Rb4CuAgP2 (Amm2)

Rb4CuAgP2 was modelled from Na2AgP (Cmcm; itself a constructed crystal) by replacing Na by Rb, then making a 2 + 2 superlattice of Ag and Cu (001) planes (on the ordered crystal's own axes).

VASP relaxed the cell in HSE06, with PBE PAW potentials (P, Cu, Rb_sv, Ag), a 500 eV cutoff, Gaussian smearing of 0.02 eV, 25% exact exchange screened at 0.2 1/Å, and energies, forces and stresses corrected to twice the k-points along each axis by r2SCAN's change. A copy was also relaxed with r2SCAN (VASP).

Computing times, on virtual CPUs of a shared Intel Xeon server
Method | k-points | One run
HSE06 (VASP) | 3×3×2 | 13 min on 16 CPUs
r2SCAN (VASP) | 4×4×2 | 4.6 min on 8 CPUs
MS-B86bl (VASP) | 4×4×2 | 10 min on 4 CPUs
M08-HX (VASP) | 2×2×1 | 9.4 min on 2 CPUs
One run is the wall time to compute the 16-atom cell from scratch, at fixed geometry with those k-points, plus any analysis of its bands, orbitals and charges, which differs between methods. Semilocal runs correct the energies, forces and stresses of HSE06 (VASP) for a coarse k-mesh, and a single run's time leaves them out.

The formation energy's elemental references include orthorhombic P. The HSE06 k-mesh is coarse, which can put its gap about 0.05 eV off.

Band gap (eV): HSE06 gives 1.84, r2SCAN gives 1.31
Formation energy (eV/atom): HSE06 gives −0.334, r2SCAN gives −0.402
Volume per atom (Å³): HSE06 gives 30.91, r2SCAN gives 30.28
Harmonic-mean electron mass (m_e): r2SCAN gives 0.420

In HSE06 the gap is direct in this ordered cell; the valence edge is mainly P p and Cu d. M08-HX typically makes a semiconductor's gap 2.1 eV too wide. The hybrid M08-HX in the program VASP disagrees on the band gap, giving 3.29 eV.

At 0 K, the machine-learned potential PET-OMAD-S finds almost no stiffness against one strain.

The crystal is orthorhombic (Amm2). Its primitive cell in extended XYZ format, in Å:
16
Lattice="6.4828 -0.066 0 -1.7924 6.2304 0 0 0 12.2813" pbc="T T T"
Rb 3.082 1.153 1.535
Rb 3.063 1.114 7.676
Rb 1.616 5.025 4.548
Rb 1.616 5.025 10.804
Rb 4.412 2.898 4.548
Rb 4.412 2.898 10.804
Rb 0.289 3.278 1.535
Rb 0.256 3.249 7.676
P 3.692 4.852 1.535
P 3.533 4.643 7.676
P 1.079 1.419 4.482
P 1.079 1.419 10.869
Cu 0.032 0.042 0.05
Cu 0.032 0.042 3.021
Ag 4.664 6.129 6.095
Ag 4.664 6.129 9.257